Relaxed structures: Pnma BaCO3(101) on F-43m CuCl(110)

1 cell of BaCO3(101) on 3 of CuCl(110), with [010] along [001]; the film is strained by +3.7% and +0.1% in the plane and −0.5% along its normal. The learned potential PET-MAD placed the film on the substrate, for up to three pairs of terminations. DFT then relaxed up to 6 Å on each side of the interface, with the rest of the substrate held and the rest of the film rigid, and the same atoms of each slab alone.

The interface (16 Ba, 16 C, 36 Cl, 36 Cu and 48 O atoms), relaxed in r2SCAN+rVV10:
152
Lattice="0 5.3291 0 -11.3048 0 0 0 0 56" pbc="T T F"
Cl -11.293 3.621 6.986
Cl -7.525 3.621 6.986
Cl -3.757 3.621 6.986
Cu -9.406 2.866 8.052
Cu -5.638 2.866 8.052
Cu -1.87 2.866 8.052
Cu -11.29 4.483 9.024
Cu -7.521 4.483 9.024
Cu -3.753 4.483 9.024
Cl -9.414 0.84 9.127
Cl -5.646 0.84 9.127
Cl -1.877 0.84 9.127
Cu -9.425 2.542 10.593
Cu -5.656 2.542 10.593
Cu -1.888 2.542 10.593
Cl -7.537 3.783 11.159
Cl -3.769 3.783 11.159
Cl -0.001 3.783 11.159
Cu -7.536 0 12.847
Cu -3.768 0 12.847
Cu 0 0 12.847
Cl -9.421 1.332 12.847
Cl -5.652 1.332 12.847
Cl -1.884 1.332 12.847
Cu -9.421 2.665 14.731
Cu -5.652 2.665 14.731
Cu -1.884 2.665 14.731
Cl -7.536 3.997 14.731
Cl -3.768 3.997 14.731
Cl 0 3.997 14.731
Cu -7.536 0 16.616
Cu -3.768 0 16.616
Cu 0 0 16.616
Cl -9.421 1.332 16.616
Cl -5.652 1.332 16.616
Cl -1.884 1.332 16.616
Cu -9.421 2.665 18.5
Cu -5.652 2.665 18.5
Cu -1.884 2.665 18.5
Cl -7.536 3.997 18.5
Cl -3.768 3.997 18.5
Cl 0 3.997 18.5
Cu -7.536 0 20.384
Cu -3.768 0 20.384
Cu 0 0 20.384
Cl -9.421 1.332 20.384
Cl -5.652 1.332 20.384
Cl -1.884 1.332 20.384
Cu -9.421 2.665 22.268
Cu -5.652 2.665 22.268
Cu -1.884 2.665 22.268
Cl -7.536 3.997 22.268
Cl -3.768 3.997 22.268
Cl 0 3.997 22.268
Cl -5.545 1.08 23.958
Cl -9.533 1.181 24.061
Cl -1.842 1.421 24.134
Cu -3.183 4.97 24.326
Cu -0.491 4.96 24.331
Cu -7.553 0.094 24.499
Cu -1.84 3.353 25.941
Cl -4.12 3.576 25.87
Cu -6.21 1.864 25.984
Cl -7.562 3.707 26.065
Cl -10.937 3.868 26.094
Cu -8.945 1.734 26.155
Cu -3.201 0.002 26.861
Cu -7.402 0.223 27.509
Cl -1.783 1.514 27.529
Cl -5.29 0.876 27.838
Cu -0.625 4.662 27.887
Cl -9.358 0.999 28.236
O -1.094 4.398 29.724
Ba -3.565 2.709 30.127
C -1.67 0.107 30.313
O -1.076 1.21 30.447
O -5.996 3.923 30.614
O -2.876 5.28 30.737
O -5.894 1.714 30.855
Ba -10.291 2.788 30.995
C -6.527 2.822 31
O -7.69 2.824 31.593
O -9.767 0.118 31.855
C -10.787 0.142 32.642
Ba -7.059 0.134 32.609
O -3.417 2.768 32.777
O -0.099 4.367 32.928
O -11.223 1.255 33.11
Ba -2.671 0.136 33.531
C -4.5 2.78 33.489
O -5.013 3.911 33.846
O -5.03 1.674 33.874
O -8.45 4.407 34.818
O -8.421 1.318 34.887
C -8.946 0.196 35.236
Ba -10.801 2.868 35.196
O -2.267 1.749 35.613
O -2.061 3.962 35.808
O -9.993 0.175 35.993
Ba -6.4 2.834 36.049
C -2.675 2.86 36.108
O -5.995 0.177 36.903
O -3.666 2.853 36.94
C -6.99 0.163 37.728
Ba -3.261 0.183 37.795
O -10.982 2.858 37.842
O -7.598 4.388 38.035
O -7.407 1.269 38.227
Ba -10.168 0.157 38.642
C -0.721 2.836 38.604
O -1.309 1.723 38.896
O -1.144 3.941 39.114
O -4.779 4.415 39.845
O -4.611 1.305 40.045
C -5.205 0.196 40.34
Ba -7.06 2.868 40.3
O -9.832 1.749 40.716
O -9.625 3.962 40.912
O -6.253 0.175 41.097
Ba -2.659 2.834 41.153
C -10.24 2.86 41.212
O -2.255 0.177 42.007
O -11.23 2.853 42.044
C -3.25 0.163 42.832
Ba -10.825 0.183 42.899
O -7.242 2.858 42.946
O -3.857 4.388 43.138
O -3.667 1.269 43.331
Ba -6.427 0.157 43.746
C -8.285 2.836 43.708
O -8.873 1.723 44
O -8.708 3.941 44.218
O -0.907 4.397 45.038
O -0.847 1.302 45.117
C -1.408 0.189 45.424
Ba -3.236 2.865 45.403
O -5.899 1.732 45.903
O -5.848 3.958 45.948
O -2.524 0.195 46.089
C -6.408 2.849 46.301
Ba -10.173 2.849 46.401
O -7.432 2.857 47.078
O -9.563 0.184 47.506
Ba -6.859 0.189 47.942
C -10.77 0.195 48.013
O -3.147 2.878 48.177
O -0.091 4.417 48.188
O -0.036 1.309 48.283
Ba -2.533 0.214 48.681
C -4.346 2.878 48.712
O -4.907 1.752 48.945
O -4.888 4.006 48.986

The strained slab of Pnma BaCO3(101) alone (16 Ba, 16 C and 48 O atoms), relaxed in r2SCAN+rVV10:
80
Lattice="0 5.3291 0 -11.3048 0 0 0 0 33.6" pbc="T T F"
O -0.992 1.28 7.314
O -0.998 4.355 7.295
C -1.544 0.152 7.564
Ba -3.366 2.814 7.571
O -5.854 1.71 7.996
O -2.742 0.151 8.106
O -5.814 3.934 8.065
Ba -10.336 2.829 8.323
C -6.431 2.825 8.262
O -7.631 2.832 8.783
O -9.763 0.167 9.199
Ba -7.029 0.166 9.876
C -10.796 0.17 9.967
O -3.376 2.817 10.166
O -0.019 1.286 10.345
O -0.035 4.383 10.328
C -4.491 2.82 10.832
Ba -2.662 0.147 10.862
O -5.046 1.704 11.148
O -5 3.941 11.212
O -8.418 4.404 12.139
O -8.411 1.315 12.197
Ba -10.778 2.859 12.516
C -8.923 0.187 12.556
O -2.244 1.74 12.933
O -2.038 3.953 13.129
O -9.97 0.167 13.313
Ba -6.377 2.826 13.37
C -2.652 2.851 13.429
O -5.972 0.169 14.224
O -3.643 2.844 14.261
C -6.967 0.154 15.049
Ba -3.238 0.175 15.116
O -10.959 2.849 15.163
O -7.574 4.38 15.355
O -7.384 1.26 15.548
C -0.698 2.828 15.925
Ba -10.145 0.149 15.963
O -1.286 1.714 16.217
O -1.121 3.933 16.435
O -4.756 4.407 17.165
O -4.587 1.296 17.365
Ba -7.037 2.859 17.62
C -5.182 0.187 17.66
O -9.809 1.74 18.037
O -9.602 3.953 18.232
O -6.23 0.167 18.417
Ba -2.636 2.826 18.473
C -10.217 2.851 18.533
O -2.232 0.169 19.328
O -11.207 2.844 19.364
Ba -10.802 0.175 20.219
C -3.227 0.154 20.153
O -7.219 2.849 20.267
O -3.834 4.38 20.459
O -3.644 1.26 20.652
C -8.262 2.828 21.029
Ba -6.404 0.149 21.067
O -8.85 1.714 21.32
O -8.685 3.933 21.538
O -0.824 1.293 22.437
O -0.884 4.388 22.359
C -1.385 0.18 22.744
Ba -3.213 2.857 22.723
O -5.876 1.723 23.223
O -5.825 3.95 23.269
O -2.501 0.186 23.41
C -6.385 2.841 23.621
Ba -10.15 2.841 23.722
O -7.409 2.848 24.398
O -9.54 0.175 24.826
C -10.747 0.186 25.334
Ba -6.836 0.18 25.262
O -3.124 2.869 25.498
O -0.068 4.409 25.509
O -0.013 1.3 25.604
Ba -2.51 0.205 26.002
C -4.323 2.869 26.033
O -4.884 1.743 26.265
O -4.865 3.997 26.307
